Relaxed crystal structures

RbAuF4 (I4/mcm), relaxed in r2SCAN+rVV10:
{"group": "I4/mcm", "cell": {"a": 6.034, "c": 12.004}, "sites": [["Rb", "4a", 0, 0, 0.25], ["Au", "4d", 0, 0.5, 0], ["F", "16l", 0.1613, 0.6613, 0.1127]]}

Rb2AuSb (Cmcm), relaxed in r2SCAN+rVV10:
{"group": "Cmcm", "cell": {"a": 10.893, "b": 7.925, "c": 6.774}, "sites": [["Au", "4a", 0, 0, 0], ["Sb", "4c", 0, 0.2581, 0.25], ["Rb", "8g", 0.1677, 0.6716, 0.25]]}

RbAuSi4As4 (P2/m), relaxed in r2SCAN+rVV10:
{"group": "P2/m", "cell": {"a": 9.959, "b": 3.671, "c": 6.913, "beta": 101.67}, "sites": [["Rb", "1g", 0.5, 0, 0.5], ["Au", "1e", 0.5, 0.5, 0], ["Si", "2m", 0.043, 0, 0.1682], ["Si", "2n", 0.2571, 0.5, 0.9055], ["As", "2m", 0.8427, 0, 0.2973], ["As", "2n", 0.196, 0.5, 0.2331]]}

Rb3Re3AuAs3 (P63/m), relaxed in r2SCAN+rVV10:
{"group": "P6_3/m", "cell": {"a": 12.169, "c": 4.385}, "sites": [["Rb", "6h", 0.4675, 0.1167, 0.25], ["Au", "2c", "1/3", "2/3", 0.25], ["Re", "6h", 0.1144, 0.9791, 0.25], ["As", "6h", 0.2652, 0.2257, 0.25]]}

Rb2Mo3AuAs3 (P21/m), relaxed in r2SCAN+rVV10:
{"group": "P2_1/m", "cell": {"a": 9.572, "b": 4.525, "c": 10.402, "beta": 90.12}, "sites": [["Rb", "2e", 0.4639, 0.25, 0.2828], ["Rb", "2e", 0.8288, 0.25, 0.4788], ["Au", "2e", 0.4387, 0.25, 0.9257], ["Mo", "2e", 0.9577, 0.25, 0.8557], ["Mo", "2e", 0.1581, 0.25, 0.0314], ["Mo", "2e", 0.8886, 0.25, 0.1125], ["As", "2e", 0.0969, 0.25, 0.278], ["As", "2e", 0.6987, 0.25, 0.9289], ["As", "2e", 0.2239, 0.25, 0.7758]]}

Rb3AuSi4 (Pmmn), relaxed in r2SCAN+rVV10:
{"group": "Pmmn", "origin": 2, "cell": {"a": 6.873, "b": 12.261, "c": 5.912}, "sites": [["Au", "2a", 0.25, 0.25, 0.6929], ["Si", "4f", 0.4348, 0.25, 0.0618], ["Si", "4e", 0.25, 0.3548, 0.3274], ["Rb", "4e", 0.25, 0.5197, 0.8397], ["Rb", "2b", 0.25, 0.75, 0.4322]]}

RbLi2AuSi4 (Pmmn), relaxed in r2SCAN+rVV10:
{"group": "Pmmn", "origin": 2, "cell": {"a": 6.532, "b": 9.275, "c": 5.895}, "sites": [["Rb", "2a", 0.25, 0.25, 0.0531], ["Li", "4e", 0.25, 0.0165, 0.5825], ["Au", "2b", 0.25, 0.75, 0.8003], ["Si", "4e", 0.25, 0.6155, 0.1681], ["Si", "4f", 0.5507, 0.25, 0.5634]]}

RbNa2AuSi4 (Pmmn), relaxed in r2SCAN+rVV10:
{"group": "Pmmn", "origin": 2, "cell": {"a": 6.723, "b": 10.061, "c": 5.898}, "sites": [["Au", "2a", 0.25, 0.25, 0.7105], ["Si", "4f", 0.44, 0.25, 0.0789], ["Si", "4e", 0.25, 0.377, 0.3464], ["Na", "4e", 0.25, 0.5238, 0.8753], ["Rb", "2b", 0.25, 0.75, 0.4201]]}

RbK2AuSi4 (P-4m2), relaxed in r2SCAN+rVV10:
{"group": "P-4m2", "cell": {"a": 6.426, "c": 5.876}, "sites": [["Au", "1a", 0, 0, 0], ["Si", "4j", 0.1995, 0, 0.3664], ["K", "2g", 0, 0.5, 0.1418], ["Rb", "1c", 0.5, 0.5, 0.5]]}

RbK2AuSi4 (Pmmn), relaxed in r2SCAN+rVV10:
{"group": "Pmmn", "origin": 2, "cell": {"a": 6.84, "b": 11.518, "c": 5.911}, "sites": [["Au", "2a", 0.25, 0.25, 0.6955], ["Si", "4f", 0.4352, 0.25, 0.0651], ["Si", "4e", 0.25, 0.3617, 0.3311], ["K", "4e", 0.25, 0.5215, 0.8446], ["Rb", "2b", 0.25, 0.75, 0.4257]]}
